Relaxed structures from a DFT study of the etch step (*O)2Si(OH)2 + H2O(g) + NH3(g) → (*O)Si(OH)3 + *OH + NH3(g) (H2O breaking the Si-O back bond, with NH3 as the proton's relay; once the site has reacted with 1 H2O) on amorphous SiO2 with 4.1 OH per nm²

They can include metastable forms, forms that only their symmetry keeps from distorting, and reference structures, such as a clean host or a free molecule. Many lattices were held, and may come from another functional. Learned potentials proposed many of the starting structures, and made any amorphous part.

A slab (14 H, 61 O and 29 Si atoms), relaxed in r2SCAN+rVV10 with the first 34 atoms held:
104
Lattice="12.0481 0 0 -0.1842 12.0409 0 0 0 27.5" pbc="T T F"
H 6.495 8.504 6
H 1.397 2.37 6.221
H 5.891 4.253 6.189
H 11.44 11.547 6.235
O 0.269 11.591 6.618
O 0.771 2.226 6.933
O 8.161 3.645 7.092
H 10.633 4.226 7.212
Si 6.606 3.958 7.436
Si 6.571 8.685 7.449
Si 0.771 0.764 7.654
O 7.192 10.182 7.743
H 2.94 4.14 7.884
Si 9.444 3.98 8.027
O 5.941 2.668 8.148
O 7.549 7.546 8.092
O 5.076 8.57 8.086
O 2.237 0.405 8.21
O 6.488 5.182 8.481
O 9.145 0.083 8.704
O 11.695 0.874 8.784
O 9.067 5.368 8.81
O 3.884 10.753 8.875
O 9.703 2.679 8.951
Si 7.654 6.183 8.968
Si 7.948 10.878 9
Si 3.326 0.06 9.347
Si 10.2 1.178 9.301
Si 4.285 9.267 9.312
O 8.806 9.659 9.647
O 2.968 8.441 9.835
O 6.863 11.426 10.101
O 5.329 9.28 10.562
O 2.308 11.819 10.685
Si 2.964 4.271 9.351
O 2.986 5.869 9.492
Si 5.351 2.512 9.644
O 4.48 1.15 9.659
O 4.333 3.707 10.008
O 1.735 3.581 10.185
O 7.356 6.428 10.546
Si 2.868 7.021 10.589
O 6.608 2.64 10.657
O 10.277 1.047 10.903
Si 9.256 9.5 11.201
O 1.45 6.786 11.341
O 10.798 9.894 11.406
O 4.166 7.036 11.576
Si 1.282 3.254 11.72
O 9.02 8.005 11.736
Si 7.141 11.512 11.713
O 11.718 3.098 11.757
O 9.042 3.141 11.904
Si 4.985 8.414 11.917
Si 10.389 2.209 12.033
Si 7.542 2.501 11.968
Si 7.686 7.115 11.97
Si 2.041 0.269 12.149
O 8.327 10.49 12.073
O 7.83 0.929 12.16
O 2.022 1.897 12.248
O 0.357 11.764 12.313
O 6.438 8.033 12.48
O 1.699 4.525 12.673
Si 11.624 10.406 12.691
O 5.906 11.241 12.729
Si 1.221 6.083 12.787
O 4.005 9.246 12.887
O 0.581 9.204 13.09
O 7.968 6.11 13.198
O 6.738 3.055 13.254
O 2.787 11.613 13.276
O 11.752 6.149 13.367
O 10.485 1.513 13.477
O 2.063 7.046 13.814
O 10.652 10.865 13.908
Si 3.435 10.295 13.979
Si 1.305 8.417 14.319
Si 6.001 11.421 14.371
Si 10.72 0.325 14.549
O 6.23 0.941 14.77
Si 6.65 2.493 14.778
Si 8.205 6.542 14.765
Si 11.298 6.577 14.895
O 9.754 6.972 14.909
O 2.368 9.48 14.91
O 4.626 10.789 14.936
O 7.235 10.584 14.985
H 4.8 3.698 15.125
H 7.309 8.644 15.091
H 8.045 11.094 15.223
O 0.05 0.728 15.313
O 7.221 7.696 15.288
O 0.153 7.883 15.329
O 9.431 0.234 15.538
O 8.074 2.551 15.566
O 5.602 3.439 15.587
H 8.984 1.097 15.703
H 8.4 3.463 15.701
O 7.943 5.23 15.7
O 11.486 5.349 15.932
H 7.028 5.088 15.98
H 0.313 0.193 16.066
H 0.318 5.053 16.17

A slab (19 H, 1 N, 62 O and 29 Si atoms), relaxed in r2SCAN+rVV10 with the first 34 atoms held:
111
Lattice="12.0481 0 0 -0.1842 12.0409 0 0 0 27.5" pbc="T T F"
H 6.495 8.504 6
H 1.397 2.37 6.221
H 5.891 4.253 6.189
H 11.44 11.547 6.235
O 0.269 11.591 6.618
O 0.771 2.226 6.933
O 8.161 3.645 7.092
H 10.633 4.226 7.212
Si 6.606 3.958 7.436
Si 6.571 8.685 7.449
Si 0.771 0.764 7.654
O 7.192 10.182 7.743
H 2.94 4.14 7.884
Si 9.444 3.98 8.027
O 5.941 2.668 8.148
O 7.549 7.546 8.092
O 5.076 8.57 8.086
O 2.237 0.405 8.21
O 6.488 5.182 8.481
O 9.145 0.083 8.704
O 11.695 0.874 8.784
O 9.067 5.368 8.81
O 3.884 10.753 8.875
O 9.703 2.679 8.951
Si 7.654 6.183 8.968
Si 7.948 10.878 9
Si 3.326 0.06 9.347
Si 10.2 1.178 9.301
Si 4.285 9.267 9.312
O 8.806 9.659 9.647
O 2.968 8.441 9.835
O 6.863 11.426 10.101
O 5.329 9.28 10.562
O 2.308 11.819 10.685
Si 2.956 4.268 9.349
O 2.976 5.867 9.483
Si 5.349 2.515 9.647
O 4.481 1.15 9.661
O 4.326 3.707 10.006
O 1.726 3.578 10.183
O 7.363 6.428 10.547
Si 2.866 7.018 10.58
O 6.593 2.651 10.675
O 10.267 1.056 10.906
Si 9.267 9.498 11.197
O 1.448 6.789 11.334
O 10.809 9.895 11.403
O 4.17 7.026 11.561
Si 1.272 3.253 11.719
O 9.022 8.007 11.739
Si 7.148 11.501 11.709
O 11.705 3.107 11.757
O 9.013 3.136 11.929
Si 4.989 8.404 11.907
Si 10.373 2.22 12.037
Si 7.509 2.499 11.999
Si 7.697 7.105 11.977
O 8.356 10.506 12.065
Si 2.046 0.266 12.152
O 7.795 0.924 12.168
O 2.013 1.895 12.249
O 0.366 11.761 12.334
O 6.435 8.014 12.479
O 1.696 4.527 12.667
Si 11.611 10.414 12.702
O 5.93 11.153 12.721
Si 1.214 6.084 12.777
O 3.991 9.217 12.879
O 0.555 9.206 13.115
O 7.969 6.091 13.198
O 6.688 3.021 13.291
O 2.809 11.611 13.275
O 11.753 6.152 13.364
O 10.485 1.525 13.48
O 2.056 7.056 13.8
O 10.625 10.881 13.905
H 5.503 5.902 14.027
Si 3.44 10.278 13.971
Si 1.294 8.419 14.329
H 4.217 5.003 14.422
H 4.094 6.626 14.411
Si 6.05 11.303 14.359
Si 10.681 0.337 14.556
N 4.709 5.858 14.659
O 6.354 0.806 14.761
Si 6.58 2.396 14.795
Si 8.227 6.521 14.776
Si 11.289 6.582 14.891
O 9.764 7.028 14.857
O 2.37 9.475 14.908
O 4.649 10.731 14.928
O 7.278 10.456 14.973
H 7.364 8.631 15.117
H 8.059 11 15.227
O 7.232 7.679 15.27
O -0.006 0.719 15.363
O 0.169 7.864 15.351
O 9.37 0.252 15.516
O 5.274 3.048 15.526
O 7.959 2.623 15.614
H 8.929 1.113 15.697
H 4.571 2.416 15.701
H 8.214 3.581 15.689
O 7.978 5.225 15.705
O 11.442 5.345 15.921
H 0.179 0.219 16.162
H 0.264 5.066 16.21
H 5.343 5.712 16.264
H 7.188 5.335 16.358
O 5.859 5.459 17.093
H 5.591 4.544 17.233

A slab (19 H, 1 N, 62 O and 29 Si atoms), relaxed in r2SCAN+rVV10 with the first 34 atoms held:
111
Lattice="12.0481 0 0 -0.1842 12.0409 0 0 0 27.5" pbc="T T F"
H 6.495 8.504 6
H 1.397 2.37 6.221
H 5.891 4.253 6.189
H 11.44 11.547 6.235
O 0.269 11.591 6.618
O 0.771 2.226 6.933
O 8.161 3.645 7.092
H 10.633 4.226 7.212
Si 6.606 3.958 7.436
Si 6.571 8.685 7.449
Si 0.771 0.764 7.654
O 7.192 10.182 7.743
H 2.94 4.14 7.884
Si 9.444 3.98 8.027
O 5.941 2.668 8.148
O 7.549 7.546 8.092
O 5.076 8.57 8.086
O 2.237 0.405 8.21
O 6.488 5.182 8.481
O 9.145 0.083 8.704
O 11.695 0.874 8.784
O 9.067 5.368 8.81
O 3.884 10.753 8.875
O 9.703 2.679 8.951
Si 7.654 6.183 8.968
Si 7.948 10.878 9
Si 3.326 0.06 9.347
Si 10.2 1.178 9.301
Si 4.285 9.267 9.312
O 8.806 9.659 9.647
O 2.968 8.441 9.835
O 6.863 11.426 10.101
O 5.329 9.28 10.562
O 2.308 11.819 10.685
Si 2.943 4.267 9.354
O 2.999 5.865 9.512
O 4.482 1.148 9.653
Si 5.354 2.511 9.656
O 4.307 3.693 10.022
O 1.696 3.603 10.185
O 7.334 6.424 10.543
Si 2.852 7.03 10.591
O 6.554 2.666 10.73
O 10.27 1.057 10.904
Si 9.287 9.494 11.19
O 1.433 6.792 11.332
O 10.836 9.864 11.394
O 4.152 7.053 11.598
Si 1.231 3.261 11.717
O 9.02 7.997 11.7
Si 7.158 11.477 11.708
O 11.673 3.106 11.784
Si 4.99 8.449 11.926
O 8.987 3.12 11.959
Si 7.692 7.114 11.962
Si 2.035 0.28 12.147
O 7.807 0.9 12.134
Si 10.342 2.2 12.06
Si 7.486 2.467 12.06
O 8.385 10.501 12.06
O 2.003 1.915 12.23
O 0.358 11.768 12.317
O 6.426 8.012 12.483
H 4.987 4.185 12.731
O 1.672 4.543 12.666
Si 11.634 10.401 12.694
O 5.947 11.086 12.703
Si 1.186 6.11 12.789
O 3.984 9.255 12.884
H 4.455 5.744 12.995
O 0.616 9.216 13.092
O 7.972 6.107 13.184
O 6.676 2.975 13.349
O 2.797 11.646 13.278
N 4.558 4.813 13.413
O 11.736 6.206 13.37
O 10.453 1.484 13.49
H 3.637 4.446 13.657
O 2.086 7.052 13.789
O 10.644 10.843 13.895
Si 3.447 10.325 13.979
H 5.199 4.773 14.261
Si 1.343 8.432 14.322
Si 6.087 11.308 14.346
Si 10.645 0.288 14.567
O 6.524 0.786 14.643
Si 8.311 6.603 14.729
O 9.759 7.341 14.696
Si 6.392 2.45 14.932
Si 11.231 6.719 14.865
O 2.399 9.497 14.916
O 4.647 10.813 14.923
O 7.232 10.34 14.966
H 7.205 8.542 15.163
H 8.044 10.836 15.22
H 4.425 1.447 15.29
O 4.765 2.346 15.331
O 7.167 7.574 15.299
O 0.208 7.905 15.343
O 12.002 0.69 15.371
O 6.189 4.198 15.436
O 9.336 0.145 15.509
H 8.782 0.953 15.678
H 7.546 4.846 15.678
O 8.456 5.285 15.659
O 7.794 2.327 15.863
O 11.28 5.51 15.927
H 10.416 5.107 16.099
H 0.147 0.206 16.178
H 8.192 3.153 16.154
H 5.639 4.222 16.228

A slab (19 H, 1 N, 62 O and 29 Si atoms), relaxed in r2SCAN+rVV10 with the first 34 atoms held:
111
Lattice="12.0481 0 0 -0.1842 12.0409 0 0 0 27.5" pbc="T T F"
H 6.495 8.504 6
H 1.397 2.37 6.221
H 5.891 4.253 6.189
H 11.44 11.547 6.235
O 0.269 11.591 6.618
O 0.771 2.226 6.933
O 8.161 3.645 7.092
H 10.633 4.226 7.212
Si 6.606 3.958 7.436
Si 6.571 8.685 7.449
Si 0.771 0.764 7.654
O 7.192 10.182 7.743
H 2.94 4.14 7.884
Si 9.444 3.98 8.027
O 5.941 2.668 8.148
O 7.549 7.546 8.092
O 5.076 8.57 8.086
O 2.237 0.405 8.21
O 6.488 5.182 8.481
O 9.145 0.083 8.704
O 11.695 0.874 8.784
O 9.067 5.368 8.81
O 3.884 10.753 8.875
O 9.703 2.679 8.951
Si 7.654 6.183 8.968
Si 7.948 10.878 9
Si 3.326 0.06 9.347
Si 10.2 1.178 9.301
Si 4.285 9.267 9.312
O 8.806 9.659 9.647
O 2.968 8.441 9.835
O 6.863 11.426 10.101
O 5.329 9.28 10.562
O 2.308 11.819 10.685
Si 2.954 4.249 9.35
O 2.976 5.85 9.501
O 4.478 1.154 9.654
Si 5.371 2.507 9.666
O 4.326 3.701 10.023
O 1.716 3.558 10.171
O 7.333 6.425 10.543
Si 2.85 7.021 10.572
O 6.574 2.64 10.737
O 10.259 1.044 10.901
Si 9.27 9.49 11.193
O 1.44 6.783 11.333
O 10.824 9.836 11.388
O 4.169 7.033 11.551
O 11.671 3.102 11.749
Si 1.229 3.224 11.697
O 9.008 7.996 11.724
Si 7.146 11.486 11.715
Si 4.981 8.436 11.915
O 8.993 3.096 11.997
Si 7.681 7.11 11.967
Si 10.348 2.184 12.058
Si 7.471 2.473 12.113
O 8.369 10.498 12.063
Si 2.032 0.247 12.152
O 7.792 0.896 12.193
O 1.982 1.882 12.244
O 0.363 11.71 12.298
H 4.761 5.472 12.394
O 6.413 8.004 12.483
O 1.695 4.507 12.639
Si 11.639 10.349 12.681
O 5.919 11.094 12.697
Si 1.198 6.068 12.771
O 3.947 9.214 12.866
H 5.523 4.036 13.107
H 3.814 4.289 13.065
N 4.719 4.756 13.127
O 0.603 9.146 13.075
O 7.945 6.094 13.185
O 2.783 11.6 13.282
O 6.643 3.014 13.371
O 11.74 6.132 13.352
O 10.557 1.444 13.464
O 2.074 6.997 13.801
O 10.674 10.793 13.903
H 4.788 5.188 14.048
Si 3.427 10.277 13.979
Si 1.32 8.377 14.317
Si 6.008 11.38 14.332
Si 10.756 0.259 14.546
O 6.213 0.904 14.57
Si 8.22 6.538 14.756
O 9.752 7.057 14.84
Si 11.269 6.576 14.876
O 2.369 9.448 14.913
O 4.641 10.728 14.918
O 7.243 10.573 14.996
H 7.312 8.632 15.095
Si 6.623 2.383 15.175
H 8.056 11.093 15.208
O 0.111 0.635 15.287
O 8.286 2.483 15.265
O 7.201 7.678 15.252
O 0.179 7.834 15.331
H 8.629 3.377 15.427
O 5.753 3.828 15.445
O 9.473 0.205 15.535
H 9.036 1.105 15.597
H 7.148 4.856 15.702
O 8.057 5.228 15.681
O 11.381 5.332 15.9
H 0.362 0.115 16.054
H 0.186 5.016 16.201
H 5.414 3.736 16.346
O 6.254 1.99 16.797
H 6.453 1.097 17.081

A slab (19 H, 1 N, 62 O and 29 Si atoms), relaxed in r2SCAN+rVV10 with the first 34 atoms held:
111
Lattice="12.0481 0 0 -0.1842 12.0409 0 0 0 27.5" pbc="T T F"
H 6.495 8.504 6
H 1.397 2.37 6.221
H 5.891 4.253 6.189
H 11.44 11.547 6.235
O 0.269 11.591 6.618
O 0.771 2.226 6.933
O 8.161 3.645 7.092
H 10.633 4.226 7.212
Si 6.606 3.958 7.436
Si 6.571 8.685 7.449
Si 0.771 0.764 7.654
O 7.192 10.182 7.743
H 2.94 4.14 7.884
Si 9.444 3.98 8.027
O 5.941 2.668 8.148
O 7.549 7.546 8.092
O 5.076 8.57 8.086
O 2.237 0.405 8.21
O 6.488 5.182 8.481
O 9.145 0.083 8.704
O 11.695 0.874 8.784
O 9.067 5.368 8.81
O 3.884 10.753 8.875
O 9.703 2.679 8.951
Si 7.654 6.183 8.968
Si 7.948 10.878 9
Si 3.326 0.06 9.347
Si 10.2 1.178 9.301
Si 4.285 9.267 9.312
O 8.806 9.659 9.647
O 2.968 8.441 9.835
O 6.863 11.426 10.101
O 5.329 9.28 10.562
O 2.308 11.819 10.685
Si 2.953 4.254 9.351
O 2.964 5.855 9.491
O 4.478 1.153 9.658
Si 5.361 2.514 9.653
O 4.326 3.705 10.014
O 1.724 3.557 10.184
O 7.357 6.459 10.537
Si 2.852 7.018 10.573
O 6.611 2.656 10.658
O 10.264 1.013 10.9
Si 9.272 9.528 11.195
O 1.444 6.782 11.341
O 10.832 9.876 11.355
O 4.168 7.027 11.547
Si 1.271 3.218 11.718
Si 7.155 11.546 11.716
O 11.718 3.03 11.784
O 9.007 8.048 11.766
O 9.055 3.114 11.912
Si 4.989 8.409 11.908
Si 10.366 2.159 12.049
Si 7.508 2.56 12.025
Si 7.698 7.12 11.969
O 8.391 10.568 12.057
Si 2.06 0.258 12.157
O 7.753 0.97 12.194
O 2.049 1.887 12.26
O 0.376 11.753 12.313
O 6.422 7.997 12.502
Si 11.66 10.373 12.643
O 1.682 4.507 12.659
H 4.58 5.429 12.7
O 5.956 11.155 12.749
Si 1.191 6.06 12.772
O 3.981 9.209 12.874
O 0.632 9.173 13.017
O 8.004 6.061 13.135
O 6.792 3.194 13.286
H 6.013 3.867 13.301
O 11.717 6.126 13.336
O 2.807 11.591 13.282
O 10.454 1.427 13.481
N 4.805 4.853 13.508
H 3.985 4.291 13.715
O 2.032 7.002 13.825
O 10.689 10.777 13.875
Si 3.427 10.257 13.976
H 4.928 5.494 14.287
Si 1.281 8.395 14.289
Si 6.051 11.272 14.387
Si 10.728 0.227 14.532
Si 8.201 6.304 14.742
O 6.363 0.767 14.854
Si 11.301 6.522 14.886
O 2.348 9.447 14.901
O 4.64 10.69 14.939
O 9.731 6.768 14.99
O 7.236 10.358 15.008
H 7.249 8.349 15.133
H 8.076 10.838 15.195
O 0.059 0.658 15.289
O 7.171 7.4 15.326
O 0.084 7.895 15.265
O 9.47 0.048 15.542
H 7.036 4.546 15.468
O 7.937 4.907 15.53
H 9.06 0.901 15.834
H 8.376 3.137 15.885
O 5.665 3.171 15.928
O 11.665 5.326 15.916
H 0.291 0.164 16.079
Si 6.562 1.805 16.072
H 0.533 5.164 16.145
O 8.135 2.229 16.151
H 5.089 3.317 16.684
H 6.058 0.166 17.545
O 6.098 1.122 17.475

A slab (19 H, 1 N, 62 O and 29 Si atoms), relaxed in r2SCAN+rVV10 with the first 34 atoms held:
111
Lattice="12.0481 0 0 -0.1842 12.0409 0 0 0 27.5" pbc="T T F"
H 6.495 8.504 6
H 1.397 2.37 6.221
H 5.891 4.253 6.189
H 11.44 11.547 6.235
O 0.269 11.591 6.618
O 0.771 2.226 6.933
O 8.161 3.645 7.092
H 10.633 4.226 7.212
Si 6.606 3.958 7.436
Si 6.571 8.685 7.449
Si 0.771 0.764 7.654
O 7.192 10.182 7.743
H 2.94 4.14 7.884
Si 9.444 3.98 8.027
O 5.941 2.668 8.148
O 7.549 7.546 8.092
O 5.076 8.57 8.086
O 2.237 0.405 8.21
O 6.488 5.182 8.481
O 9.145 0.083 8.704
O 11.695 0.874 8.784
O 9.067 5.368 8.81
O 3.884 10.753 8.875
O 9.703 2.679 8.951
Si 7.654 6.183 8.968
Si 7.948 10.878 9
Si 3.326 0.06 9.347
Si 10.2 1.178 9.301
Si 4.285 9.267 9.312
O 8.806 9.659 9.647
O 2.968 8.441 9.835
O 6.863 11.426 10.101
O 5.329 9.28 10.562
O 2.308 11.819 10.685
Si 2.959 4.26 9.349
O 2.967 5.859 9.493
Si 5.353 2.512 9.647
O 4.478 1.151 9.658
O 4.333 3.708 10.007
O 1.73 3.555 10.169
O 7.343 6.423 10.546
Si 2.862 7.02 10.579
O 6.608 2.631 10.658
O 10.275 1.059 10.906
Si 9.251 9.497 11.202
O 1.44 6.817 11.332
O 10.791 9.889 11.426
O 4.167 7.025 11.562
O 11.701 3.128 11.745
Si 1.269 3.257 11.709
O 9.003 8 11.728
Si 7.135 11.506 11.715
O 9.013 3.142 11.917
Si 4.977 8.411 11.911
Si 10.374 2.235 12.025
Si 7.51 2.496 11.997
Si 7.677 7.106 11.969
Si 2.036 0.267 12.148
O 8.332 10.493 12.073
O 7.812 0.921 12.173
O 1.991 1.895 12.252
O 0.356 11.755 12.328
O 6.421 8.01 12.495
O 1.715 4.545 12.624
Si 11.607 10.411 12.713
O 5.905 11.183 12.719
Si 1.22 6.09 12.766
O 3.97 9.229 12.865
O 0.549 9.201 13.125
O 7.964 6.089 13.193
O 6.682 3.045 13.258
O 2.784 11.61 13.277
O 11.759 6.16 13.353
O 10.502 1.548 13.475
H 5.047 5.633 13.563
O 2.07 7.049 13.795
O 10.635 10.894 13.926
Si 3.427 10.284 13.968
Si 1.311 8.412 14.328
Si 6 11.362 14.365
Si 10.636 0.351 14.545
N 4.803 5.685 14.548
H 3.861 6.065 14.58
O 6.222 0.869 14.741
Si 8.328 6.533 14.729
O 9.774 7.276 14.721
Si 6.467 2.464 14.783
Si 11.254 6.658 14.839
O 2.369 9.475 14.912
O 4.627 10.726 14.93
H 5.415 6.384 14.966
O 7.216 10.494 14.983
H 5.047 4.179 15.156
H 7.232 8.466 15.194
H 8.012 11.015 15.228
O 0.798 3.408 15.343
O 11.988 0.76 15.391
H 0.531 2.47 15.394
H 1.76 3.415 15.37
O 7.205 7.506 15.356
O 0.194 7.859 15.358
O 9.323 0.284 15.489
O 5.245 3.225 15.461
H 8.838 1.14 15.626
O 7.898 2.562 15.581
O 8.469 5.19 15.646
H 8.18 3.494 15.691
H 11.831 4.662 15.754
O 11.196 5.415 15.872
H 9.383 5.121 15.994
H 0.156 0.224 16.16

A slab (19 H, 1 N, 62 O and 29 Si atoms), relaxed in r2SCAN+rVV10 with the first 34 atoms held:
111
Lattice="12.0481 0 0 -0.1842 12.0409 0 0 0 27.5" pbc="T T F"
H 6.495 8.504 6
H 1.397 2.37 6.221
H 5.891 4.253 6.189
H 11.44 11.547 6.235
O 0.269 11.591 6.618
O 0.771 2.226 6.933
O 8.161 3.645 7.092
H 10.633 4.226 7.212
Si 6.606 3.958 7.436
Si 6.571 8.685 7.449
Si 0.771 0.764 7.654
O 7.192 10.182 7.743
H 2.94 4.14 7.884
Si 9.444 3.98 8.027
O 5.941 2.668 8.148
O 7.549 7.546 8.092
O 5.076 8.57 8.086
O 2.237 0.405 8.21
O 6.488 5.182 8.481
O 9.145 0.083 8.704
O 11.695 0.874 8.784
O 9.067 5.368 8.81
O 3.884 10.753 8.875
O 9.703 2.679 8.951
Si 7.654 6.183 8.968
Si 7.948 10.878 9
Si 3.326 0.06 9.347
Si 10.2 1.178 9.301
Si 4.285 9.267 9.312
O 8.806 9.659 9.647
O 2.968 8.441 9.835
O 6.863 11.426 10.101
O 5.329 9.28 10.562
O 2.308 11.819 10.685
Si 2.958 4.268 9.352
O 2.979 5.867 9.496
Si 5.351 2.513 9.645
O 4.48 1.15 9.657
O 4.33 3.707 10.009
O 1.727 3.583 10.185
O 7.344 6.421 10.546
Si 2.859 7.023 10.588
O 6.611 2.642 10.652
O 10.271 1.047 10.903
Si 9.259 9.499 11.2
O 1.444 6.8 11.346
O 10.804 9.879 11.407
O 4.163 7.035 11.574
Si 1.269 3.258 11.721
O 9.009 8.001 11.725
Si 7.143 11.511 11.714
O 11.705 3.102 11.756
O 9.031 3.139 11.917
Si 4.982 8.417 11.915
Si 10.379 2.207 12.037
Si 7.526 2.502 11.978
Si 7.683 7.109 11.965
Si 2.039 0.274 12.148
O 8.336 10.493 12.071
O 7.82 0.93 12.161
O 2.011 1.902 12.242
O 0.356 11.765 12.308
O 6.428 8.013 12.491
O 1.68 4.539 12.665
Si 11.629 10.405 12.689
O 5.918 11.218 12.736
Si 1.203 6.093 12.79
O 4.002 9.242 12.888
O 0.603 9.213 13.082
O 6.699 3.056 13.244
O 7.958 6.093 13.194
O 2.79 11.616 13.271
H 4.942 5.498 13.43
O 11.742 6.192 13.372
O 10.483 1.502 13.474
O 2.068 7.05 13.812
O 10.656 10.856 13.906
Si 3.44 10.305 13.976
Si 1.321 8.431 14.317
N 4.798 5.601 14.431
Si 6.014 11.404 14.38
H 3.835 5.906 14.544
Si 10.709 0.315 14.55
H 5.388 6.379 14.729
Si 8.286 6.558 14.733
O 9.738 7.278 14.713
O 6.255 0.917 14.776
Si 6.607 2.491 14.778
Si 11.234 6.701 14.858
O 2.387 9.482 14.914
O 4.633 10.777 14.937
O 7.225 10.532 15.002
H 5.181 4.243 15.098
H 7.216 8.514 15.193
H 8.043 11.034 15.227
O 0.029 0.726 15.323
O 7.16 7.552 15.339
O 0.174 7.918 15.335
O 9.408 0.218 15.521
O 8.086 2.544 15.485
H 8.44 3.454 15.538
O 5.523 3.372 15.57
H 8.948 1.082 15.655
O 8.361 5.237 15.677
O 11.316 5.497 15.929
H 0.269 0.241 16.115
H 10.466 5.121 16.188
H 7.717 5.194 16.461
H 6.099 4.23 17.003
O 6.654 4.836 17.546
H 6.089 5.573 17.798

A slab (19 H, 1 N, 62 O and 29 Si atoms), relaxed in r2SCAN+rVV10 with the first 34 atoms held:
111
Lattice="12.0481 0 0 -0.1842 12.0409 0 0 0 27.5" pbc="T T F"
H 6.495 8.504 6
H 1.397 2.37 6.221
H 5.891 4.253 6.189
H 11.44 11.547 6.235
O 0.269 11.591 6.618
O 0.771 2.226 6.933
O 8.161 3.645 7.092
H 10.633 4.226 7.212
Si 6.606 3.958 7.436
Si 6.571 8.685 7.449
Si 0.771 0.764 7.654
O 7.192 10.182 7.743
H 2.94 4.14 7.884
Si 9.444 3.98 8.027
O 5.941 2.668 8.148
O 7.549 7.546 8.092
O 5.076 8.57 8.086
O 2.237 0.405 8.21
O 6.488 5.182 8.481
O 9.145 0.083 8.704
O 11.695 0.874 8.784
O 9.067 5.368 8.81
O 3.884 10.753 8.875
O 9.703 2.679 8.951
Si 7.654 6.183 8.968
Si 7.948 10.878 9
Si 3.326 0.06 9.347
Si 10.2 1.178 9.301
Si 4.285 9.267 9.312
O 8.806 9.659 9.647
O 2.968 8.441 9.835
O 6.863 11.426 10.101
O 5.329 9.28 10.562
O 2.308 11.819 10.685
Si 2.97 4.274 9.345
O 2.996 5.871 9.483
Si 5.353 2.511 9.645
O 4.479 1.15 9.66
O 4.333 3.705 10.009
O 1.734 3.584 10.171
O 7.359 6.425 10.548
Si 2.871 7.019 10.585
O 6.607 2.638 10.658
O 10.272 1.047 10.904
Si 9.253 9.501 11.202
O 1.453 6.761 11.332
O 10.795 9.893 11.409
O 4.167 7.035 11.574
O 11.709 3.104 11.737
Si 1.271 3.25 11.695
O 9.019 8.005 11.734
Si 7.139 11.515 11.714
O 9.034 3.144 11.906
Si 4.989 8.41 11.915
Si 10.381 2.213 12.03
Si 7.533 2.504 11.974
Si 7.69 7.111 11.974
Si 2.033 0.263 12.146
O 8.323 10.491 12.074
O 7.827 0.932 12.165
O 2.004 1.897 12.249
O 0.349 11.763 12.303
O 6.439 8.028 12.48
O 1.698 4.505 12.674
Si 11.621 10.405 12.694
O 5.901 11.247 12.729
Si 1.22 6.074 12.785
O 4.006 9.245 12.882
O 0.589 9.208 13.086
O 7.985 6.114 13.205
O 6.721 3.06 13.254
O 2.775 11.608 13.278
O 11.757 6.132 13.367
O 10.493 1.527 13.476
O 2.067 7.042 13.798
O 10.658 10.869 13.914
Si 3.432 10.29 13.973
Si 1.301 8.403 14.311
Si 5.993 11.433 14.371
H 1.482 3.402 14.528
Si 10.733 0.336 14.552
O 6.212 0.953 14.769
Si 6.645 2.503 14.782
Si 8.23 6.553 14.772
Si 11.311 6.536 14.913
O 9.775 6.995 14.917
O 2.372 9.465 14.909
O 4.618 10.794 14.934
O 7.23 10.603 14.989
H 7.328 8.653 15.09
H 8.042 11.118 15.213
O 0.049 0.713 15.337
H 4.742 3.612 15.293
O 7.238 7.705 15.287
O 0.15 7.88 15.324
H 0.731 2.368 15.406
O 1.104 3.276 15.406
O 9.424 0.24 15.519
O 8.084 2.562 15.54
O 5.627 3.447 15.627
H 8.984 1.105 15.687
H 8.404 3.476 15.683
O 7.959 5.24 15.705
H 0.085 4.563 15.752
O 11.532 5.33 15.933
H 0.358 0.008 16.012
H 7.043 5.107 15.985
H 0.017 9.99 16.85
H 1.537 10.553 16.962
N 0.563 10.827 17.041
H 0.391 11.082 18.008
